Relaxed structures: amorphous Ge5Se59Te36

A learned potential made each cell by melting and quenching, and DFT then relaxed it at 0 K.

A cell of the glass, with its volume free (Ge5Se59Te36), relaxed in r2SCAN+rVV10:
100
Lattice="14.9325 0 0 0 14.9325 0 0 0 14.9325" pbc="T T T"
Se 3.465 6.075 0.141
Se 11.623 10.325 0.089
Se 4.222 11.596 0.494
Se 1.668 1.647 0.7
Se 13.302 3.301 0.997
Se 11.137 14.69 0.977
Te 10.759 6.483 1.152
Se 4.789 7.764 1.153
Te 13.529 13.901 1.546
Ge 14.49 1.389 1.834
Se 1.97 5.331 1.821
Te 13.109 7.625 1.951
Te 7.252 5.47 2.102
Se 6.215 3.139 2.21
Se 1.75 13.58 2.243
Se 11.445 11.127 2.265
Te 2.858 3.042 2.462
Te 8.716 2.39 2.596
Se 11.632 3.674 2.606
Se 5.252 14.459 3.22
Se 8.463 14.896 3.301
Se 2.856 10.284 3.44
Se 0.935 11.751 3.431
Te 6.053 12.046 3.372
Se 12.066 9.172 3.636
Se 1.585 8.353 3.673
Te 8.313 8.647 3.879
Se 3.037 14.607 4.013
Se 14.668 1.584 4.202
Se 0.11 3.893 4.308
Te 5.655 8.604 4.647
Te 5.138 5.871 4.673
Te 11.88 14.22 4.818
Se 9.797 5.01 4.949
Te 12.531 4.288 5.136
Se 7.736 12.093 5.411
Ge 8.385 0.551 5.618
Se 13.397 6.649 5.673
Se 11.366 11.899 5.692
Se 1.314 8.466 6.045
Se 7.473 2.716 6.111
Te 9.298 7.188 6.069
Se 13.564 11.008 6.15
Se 10.613 0.689 6.515
Te 3.794 1.578 6.644
Se 6.944 13.903 6.729
Te 1.682 5.997 6.75
Se 14.809 12.753 7.044
Se 4.215 5.956 7.083
Te 3.573 11.14 7.448
Se 7.387 9.332 7.785
Se 1.229 3.035 7.861
Te 12.123 7.162 7.921
Te 6.151 1.885 8.133
Se 13.883 3.442 8.194
Te 2.407 0.153 8.542
Se 9.492 10.085 8.572
Te 6.913 5.426 8.694
Se 4.079 13.15 8.941
Se 9.444 4.87 9.059
Te 0.282 9.597 9.126
Se 2.896 9.555 9.258
Se 14.14 12.867 9.309
Se 12.582 14.636 9.405
Te 14.043 5.795 9.538
Se 6.697 7.85 9.481
Te 8.128 12.598 9.599
Te 9.343 2.46 9.848
Te 10.537 7.798 10.622
Te 13.78 1.456 10.796
Se 6.654 14.261 11.043
Te 4.137 3.668 11.086
Te 11.867 10.133 11.195
Te 1.399 4.095 11.517
Te 14.516 8.306 11.463
Te 8.731 10.665 11.496
Te 12.409 4.389 11.574
Se 10.332 14.309 11.977
Se 8.533 2.761 12.207
Se 4.88 6.941 12.323
Se 1.082 11.78 12.28
Se 1.378 6.401 12.503
Se 4.461 9.256 12.48
Se 11.61 6.587 12.654
Se 2.582 13.516 12.772
Ge 8.117 14.068 12.877
Se 13.8 0.306 13.138
Se 7.191 7.119 13.069
Se 4.635 12.443 13.252
Ge 11.498 0.528 13.686
Te 10.628 3.049 13.709
Te 4.749 3.222 13.743
Se 7.954 11.822 13.691
Se 5.068 0.707 14.034
Se 7.847 5.384 14.441
Te 0.301 11.181 14.644
Se 7.315 0.415 14.724
Ge 3.68 9.387 14.758
Te 9.585 8.803 14.857
Se 1.326 8.877 14.926

A cell of the glass, with its volume free (Ge5Se59Te36), relaxed in r2SCAN+rVV10:
100
Lattice="14.8921 0 0 0 14.8921 0 0 0 14.8921" pbc="T T T"
Se 8.167 4.281 0.177
Se 1.154 6.37 0.159
Se 13.46 3.057 0.278
Ge 2.798 13.538 0.357
Se 14.827 9.802 0.741
Te 8.583 6.483 1.245
Se 1.313 0.209 1.39
Se 9.475 11.786 1.442
Te 3.725 3.268 1.491
Se 6.44 9.503 1.456
Te 11.374 6.383 1.565
Te 0.529 3.694 1.725
Se 3.163 11.623 1.718
Ge 5.546 11.723 1.656
Se 14.423 13.594 1.783
Te 11.493 2.507 2.14
Te 6.464 2.597 2.238
Se 2.99 7.035 2.628
Te 14.533 8.478 2.992
Te 8.378 10.003 3.083
Te 11.9 9.18 3.218
Se 9.117 1.467 3.307
Se 3.1 4.785 3.461
Se 11.635 4.762 3.523
Se 6.321 12.639 3.691
Te 10.41 14.184 3.74
Se 4.54 14.3 3.77
Te 7.131 5.305 3.903
Te 4.564 8.382 4.149
Se 5.619 1.339 4.393
Se 12.16 11.458 4.605
Se 1.057 14.713 4.778
Te 14.735 11.493 4.885
Te 7.603 7.815 5.284
Te 1.693 2.161 5.381
Se 3.004 11.456 5.511
Se 11.996 0.018 5.658
Se 8.98 12.841 5.656
Se 13.844 6.198 5.754
Te 9.747 3.245 6.044
Te 10.224 8.105 6.167
Se 6.386 4.291 6.277
Se 3.769 8.009 6.521
Se 1.94 9.548 6.45
Se 13.295 4.12 6.775
Te 14.885 13.487 6.859
Se 3.658 1.88 7.092
Se 4.151 4.161 7.084
Ge 10.622 13.649 7.182
Se 5.74 13.521 7.267
Se 14.839 7.36 7.538
Te 8.095 1.664 7.586
Te 3.221 12.971 7.577
Te 13.263 9.47 7.827
Te 7.16 11.491 7.782
Se 11.231 4.348 7.869
Se 14.741 1.392 8.074
Se 12.031 12.219 8.418
Se 9.793 8.243 8.778
Se 9.664 0.121 8.876
Te 0.788 3.496 9.215
Te 7.801 5.015 9.158
Se 7.588 7.561 9.163
Te 12.979 0.535 9.927
Se 13.024 6.077 10.14
Se 3.218 0.103 10.299
Se 7.259 11.761 10.372
Te 10.374 11.057 10.512
Te 13.444 9.552 10.665
Ge 2.453 2.301 10.855
Se 4.361 3.738 10.906
Se 0.9 8.68 10.877
Se 4.97 12.004 10.944
Se 14.546 13.509 10.894
Te 0.461 6.063 11.146
Se 4.086 9.864 11.104
Se 6.568 0.839 11.416
Se 12.808 2.345 11.451
Se 11.353 13.005 11.944
Ge 1.558 14.434 11.946
Te 8.191 4.708 11.965
Te 8.917 1.27 12.307
Se 9.751 6.659 12.378
Se 5.518 2.67 12.631
Te 12.2 5.861 12.6
Se 6.065 7.212 12.678
Te 8.804 10.163 12.83
Se 1.504 1.685 12.986
Se 4.866 9.194 13.226
Se 1.98 12.507 13.282
Se 2.597 5.492 13.439
Te 9.397 13.636 13.472
Se 12.912 7.988 13.682
Te 5.034 5.499 14.394
Se 6.119 12.824 14.499
Te 11.687 0.504 14.619
Se 13.421 13.51 14.576
Se 1.841 8.786 14.818
Te 10.722 10.06 14.829
Se 4.802 14.74 14.817

A cell of the glass, with its volume free (Ge5Se59Te36), relaxed in r2SCAN+rVV10:
100
Lattice="14.7822 0 0 0 14.7822 0 0 0 14.7822" pbc="T T T"
Te 0.426 5.351 0.001
Se 0.273 14.463 0.053
Ge 6.185 12.95 0.198
Te 9.884 8.057 0.457
Se 7.701 11.16 0.677
Te 6.105 9.168 0.858
Te 13.641 3.354 1.007
Se 3.664 3.057 1.184
Se 0.865 10.985 1.268
Te 13.371 12.362 1.534
Se 7.446 2.435 1.6
Te 9.77 3.448 1.681
Se 1.441 0.298 1.936
Se 5.737 14.095 2.284
Se 9.602 13.82 2.407
Se 4.264 10.005 2.514
Se 9.102 5.706 2.787
Te 14.694 7.586 2.806
Te 11.832 0.416 2.942
Ge 7.762 0.46 2.891
Se 12.513 8.839 2.886
Se 2.388 5.454 3.011
Te 14.763 2.059 3.222
Se 5.76 5.839 3.38
Se 0.266 12.478 3.965
Te 3.946 1.389 4.186
Te 9.587 10.863 4.152
Te 5.591 11.461 4.171
Se 7.728 5.27 4.646
Se 8.699 8.575 4.632
Ge 3.913 5.268 4.725
Te 14.024 5.739 4.967
Te 11.146 7.176 5.012
Se 7.842 0.985 5.214
Te 13.095 10.626 5.191
Te 0.902 9.61 5.36
Se 10.735 3.416 5.513
Se 11.859 14.658 5.459
Te 0.425 14.411 5.617
Se 3.007 14.394 5.738
Se 4.282 3.202 5.949
Te 7.221 13.48 6.141
Se 5.93 10.168 6.373
Se 9.387 12.134 6.366
Te 12.838 2.118 6.515
Se 3.755 6.853 6.565
Se 10.404 5.265 6.849
Se 11.849 8.889 6.762
Te 0.397 7.373 6.883
Se 1.206 3.488 7.162
Se 3.927 11.209 7.222
Te 6.224 6.804 7.404
Se 13.901 4.568 7.578
Se 9.995 0.555 8.345
Se 12.927 12.62 8.313
Te 6.66 1.96 8.656
Te 0.581 11.891 8.741
Te 2.894 4.596 8.766
Se 8.687 8.224 9.046
Se 4.412 1.064 9.281
Se 2.444 8.437 9.273
Se 3.679 10.464 9.404
Te 1.278 14.485 9.44
Te 11.703 2.513 9.502
Se 12.176 7.14 9.626
Se 7.325 12.799 9.609
Te 5.964 5.464 9.811
Te 8.454 0.385 10.294
Te 9.782 6.451 10.289
Se 3.129 2.691 10.49
Se 10.578 10.653 10.485
Se 0.39 9.136 10.554
Te 12.142 12.796 10.749
Se 13.831 3.626 10.896
Se 5.68 7.699 11.167
Se 14.401 0.182 11.263
Ge 13.243 5.843 11.308
Te 8.3 11.299 11.389
Se 10.189 2.733 11.672
Se 0.32 7.228 12.004
Te 3.384 13.281 12.228
Se 3.625 7.544 12.312
Te 14.252 11.064 12.59
Se 5.856 4.127 12.816
Te 1.983 0.841 13.01
Se 1.847 4.183 12.954
Se 11.885 1.818 13.059
Se 11.636 5.72 13.106
Te 7.993 7.724 13.199
Te 9.538 13.457 13.339
Se 7.181 14.489 13.435
Se 11.951 7.977 13.758
Se 7.555 5.217 13.972
Se 12.213 11.4 14.138
Ge 3.884 4.601 14.175
Se 0.427 9.416 14.398
Se 3.977 12.163 14.431
Se 4.161 1.284 14.458
Se 3.899 6.952 14.612
Se 10.678 0.7 14.708

A cell of the glass, with its volume free (Ge5Se59Te36), relaxed in r2SCAN+rVV10:
100
Lattice="14.8878 0 0 0 14.8878 0 0 0 14.8878" pbc="T T T"
Se 0.944 0.303 0.272
Se 11.611 12.192 0.291
Te 2.837 1.954 0.545
Te 5.605 14.04 0.598
Se 14.204 7.656 0.674
Se 8.139 11.473 0.944
Se 10.768 8.404 1.042
Te 13.878 1.793 1.13
Se 4.079 5.515 1.296
Se 10.563 1.66 1.411
Te 8.386 0.18 1.812
Se 3.782 8.92 1.813
Te 14.517 10.068 1.819
Ge 11.9 10.412 1.767
Ge 6.163 8.667 1.945
Te 3.375 11.439 1.975
Se 1.859 4.71 2.111
Te 10.546 4.065 2.243
Te 12.447 14.085 2.418
Te 4.193 0.576 2.517
Se 7.277 10.531 2.901
Se 14.342 12.689 3.145
Se 14.737 2.812 3.202
Se 1.304 6.692 3.258
Ge 4.759 5.797 3.543
Se 7.301 3.456 3.6
Se 6.744 7.09 3.646
Se 9.728 13.003 3.648
Se 12.409 6.588 3.774
Se 11.176 10.437 4.083
Se 12.453 0.856 4.608
Se 5.162 3.735 4.638
Te 1.486 0.375 4.744
Te 8.123 1.211 4.748
Se 12.77 8.751 4.674
Se 2.977 6.559 4.944
Se 10.846 3.648 5.592
Te 5.098 14.264 5.689
Se 12.344 5.378 5.838
Se 2.695 13.257 5.791
Te 9.561 13.548 6.104
Se 6.446 12.212 6.194
Te 8.49 4.712 6.27
Te 14.444 11.676 6.411
Se 12.072 14.305 6.381
Te 0.785 4.047 6.513
Te 8.48 8.994 6.73
Se 0.484 7.805 6.803
Se 1.435 9.97 6.759
Te 0.24 1.442 7.034
Se 7.769 2.447 7.179
Te 11.001 9.579 7.526
Te 4.067 2.137 7.806
Se 5.704 6.253 7.859
Se 2.784 4.299 8.17
Ge 7.772 7.251 8.567
Se 9.312 5.409 8.671
Se 13.99 7.653 8.689
Se 14.466 12.897 8.684
Te 4.873 10.226 8.941
Se 6.9 0.105 9.025
Te 6.867 12.353 9.031
Se 2.56 0.589 9.145
Te 3.651 7.394 9.11
Se 10.702 11.474 9.328
Te 9.423 0.358 9.466
Se 12.457 2.871 10.034
Te 1.866 11.96 10.146
Te 0.023 3.53 10.214
Se 12.583 0.544 10.447
Te 12.928 11.374 10.49
Te 0.699 7.039 10.59
Se 7.797 8.197 10.717
Se 4.104 14.686 10.825
Te 6.068 3.414 10.972
Se 11.643 7.628 11.041
Se 9.405 13.693 11.52
Se 4.298 6.856 11.555
Se 3.795 4.592 11.677
Te 9.454 6.475 11.726
Te 4.198 10.7 11.661
Te 6.449 12.292 12.016
Se 0.933 13.386 12.04
Se 4.478 1.572 12.222
Se 0.619 9.157 12.169
Te 11.974 9.556 12.74
Se 9.552 10.341 12.691
Se 12.565 0.205 12.776
Se 0.082 3.5 12.805
Se 7.548 4.072 12.773
Se 11.384 4.133 13.222
Te 10.063 0.481 13.332
Se 13.545 5.245 13.357
Te 1.388 7.736 14.14
Te 0.102 11.835 14.093
Se 2.713 12.083 14.488
Se 6.97 1.163 14.66
Se 7.108 8 14.739
Se 10.05 5.159 14.834
Ge 8.965 9.487 14.844

A cell of the glass, with its volume free (Ge5Se59Te36), relaxed in r2SCAN+rVV10:
100
Lattice="14.9202 0 0 0 14.9202 0 0 0 14.9202" pbc="T T T"
Te 14.882 8.664 0.144
Ge 6.508 11.903 0.296
Ge 11.415 3.842 0.902
Se 9.814 7.183 0.932
Te 4.767 6.976 1.08
Te 14.913 13.603 1.092
Se 12.537 1.732 1.181
Se 7.61 10.029 1.214
Se 8.79 0.327 1.38
Te 4.884 2.164 1.435
Se 3.316 9.182 1.471
Te 3.045 12.878 1.568
Te 8.133 5.377 1.786
Se 10.137 13.276 1.821
Te 11.843 10.589 1.91
Se 5.669 12.931 2.219
Se 14.104 11.357 2.554
Se 14.329 6.929 3.022
Se 11.166 4.775 3.097
Se 9.413 1.616 3.186
Se 2.27 3.739 3.331
Se 1.33 1.558 3.475
Se 2.331 8.934 3.526
Te 5.943 3.569 3.613
Te 13.657 4.579 3.66
Se 4.826 6.364 3.743
Te 3.366 0.024 3.897
Te 7.374 7.088 3.914
Te 13.184 14.115 4.11
Se 7.317 1.329 4.334
Te 8.33 12.668 4.633
Se 3.85 10.443 4.724
Se 14.134 8.151 5.081
Se 13.56 1.421 5.354
Se 1.926 4.775 5.384
Te 11.666 8.069 5.566
Se 8.382 5.776 5.695
Se 6.163 12.7 5.893
Se 4.386 1.41 5.957
Te 13.168 12.256 6.276
Se 8 2.499 6.372
Se 2.553 11.163 6.446
Se 8.271 9.401 6.668
Te 9.936 13.688 6.756
Te 11.647 2.06 6.889
Te 4.005 4.344 6.962
Se 5.409 7.842 7.111
Se 11.594 6.456 7.549
Se 3.522 14.742 7.535
Te 6.557 10.835 7.691
Te 7.952 0.372 7.9
Te 13.968 4.123 7.864
Se 3.574 6.697 7.941
Se 14.03 14.031 7.935
Te 0.884 1.975 7.956
Se 13.87 9.585 8.161
Se 8.667 4.182 8.633
Se 0.603 6.112 8.634
Se 3.192 10.074 8.578
Se 12.21 0.287 8.796
Te 7.203 7.732 9.049
Ge 12.302 8.111 9.14
Te 6.248 3.909 9.421
Se 4.191 0.752 9.577
Te 8.132 12.483 9.584
Se 10.27 9.297 9.653
Te 1.886 11.805 9.851
Se 9.84 2.643 10.027
Te 2.257 2.391 10.347
Se 6.004 6.119 10.698
Te 14.794 10.093 10.684
Se 5.864 12.641 10.75
Ge 14.88 5.916 10.878
Se 11.983 12.348 10.927
Se 14.24 3.603 11.19
Se 12.931 7.27 11.314
Se 10.859 4.265 11.417
Te 10.193 14.106 11.384
Se 10.934 10.349 11.64
Se 5.664 10.548 11.943
Te 2.879 8.323 12.008
Te 5.134 1.722 12.531
Se 1.669 6.081 12.518
Se 9.16 4.837 12.898
Se 4.966 7.743 13.321
Te 1.136 10.673 13.443
Ge 14.069 3.492 13.566
Se 7.821 13.239 13.731
Te 1.171 0.71 13.82
Se 12.776 1.459 13.782
Se 4.6 11.486 13.846
Se 14.236 12.577 13.785
Se 3.686 0.15 14.083
Te 5.066 3.961 14.189
Te 8.501 8.579 14.193
Te 10.297 12.798 14.224
Se 12.83 5.271 14.508
Se 9.409 3.211 14.583
Se 1.19 3.12 14.735
Se 12.501 9.132 14.663

A cell of the glass, with its volume free (Ge5Se59Te36), relaxed in r2SCAN+rVV10:
100
Lattice="14.8341 0 0 0 14.8341 0 0 0 14.8341" pbc="T T T"
Te 14.564 13.474 0.038
Se 0.169 5.731 0.189
Te 0.147 8.336 0.248
Te 10.164 14.183 0.278
Se 5.655 9.921 1.02
Se 5.867 14.615 1.19
Se 12.267 8.326 1.36
Te 0.401 11.359 1.531
Se 4.27 1.437 1.554
Se 7.236 11.471 1.763
Se 6.321 7.84 1.859
Te 14.479 0.537 2.145
Te 12.229 10.698 2.098
Se 11.242 3.208 2.179
Se 3.794 5.938 2.222
Te 9.3 6.853 2.154
Se 7.839 4.787 2.256
Se 11.647 5.49 2.41
Se 0.202 5.176 2.537
Se 2.39 4.233 2.899
Se 3.312 12.399 2.87
Se 5.346 2.71 3.234
Se 12.546 14.193 3.315
Te 5.791 13.116 3.377
Se 3.533 10.21 3.768
Te 0.4 7.732 3.862
Te 8.837 14.354 3.944
Te 8.5 3.726 4.501
Te 4.433 7.182 4.503
Se 2.405 1.069 4.633
Se 14.118 2.416 4.603
Se 0.101 10.441 4.801
Se 8.471 7.015 4.959
Te 5.082 0.966 5.12
Se 11.917 8.264 5.318
Se 13.562 13.504 5.3
Te 9.454 9.283 5.517
Se 10.022 12.476 5.453
Se 6.874 10.862 5.668
Se 7.836 0.735 5.857
Se 6.454 4.167 5.939
Se 0.728 6.621 6.047
Se 3.088 5.892 6.135
Te 2.757 10.48 6.214
Te 13.541 1.037 6.52
Se 10.878 1.389 6.54
Te 13.259 9.921 6.643
Te 1.958 0.337 6.946
Se 10.88 5.574 7.207
Te 5.306 9.667 7.234
Te 7.199 6.237 7.394
Te 8.488 12.363 7.444
Se 9.053 4.486 8.269
Se 1.896 2.5 8.358
Se 0.371 12.315 8.45
Se 5.827 14.523 8.697
Te 11.012 2.2 8.985
Se 13.275 3.359 8.971
Te 12.577 13.101 9.046
Se 4.084 2.902 9.098
Te 8.493 8.72 9.068
Te 12.442 5.863 9.167
Se 11.097 8.601 9.281
Se 9.929 13.938 9.259
Se 14.383 8.732 9.533
Ge 0.739 10.684 10.078
Te 6.167 12.404 10.128
Ge 4.382 0.792 10.213
Se 3.078 10.227 10.48
Se 2.341 14.474 10.63
Te 1.554 7.143 10.901
Se 13.308 14.455 11.145
Te 9.869 4.871 11.339
Te 6.997 7.712 11.27
Te 9.798 12.208 11.321
Se 7.31 3.967 11.37
Se 0.698 3.488 11.451
Se 3.685 5.745 11.564
Te 12.043 9.07 11.699
Se 14.576 5.595 11.956
Se 7.599 13.445 11.978
Se 6.548 9.987 12.239
Se 0.19 11.352 12.313
Se 5.29 0.719 12.442
Te 11.103 0.171 12.476
Ge 2.435 10.697 12.764
Ge 3.191 14.468 12.849
Te 2.689 3.292 13.026
Se 10.032 8.417 13.098
Se 12.564 2.145 13.362
Te 6.472 4.254 13.706
Te 4.98 6.627 13.661
Te 8.787 10.536 13.694
Se 10.27 5.264 13.839
Se 3.731 12.377 13.847
Se 1.832 1.069 14.191
Se 8.916 1.631 14.346
Se 2.731 8.931 14.329
Ge 10.759 3.078 14.651
Se 11.522 11.731 14.734
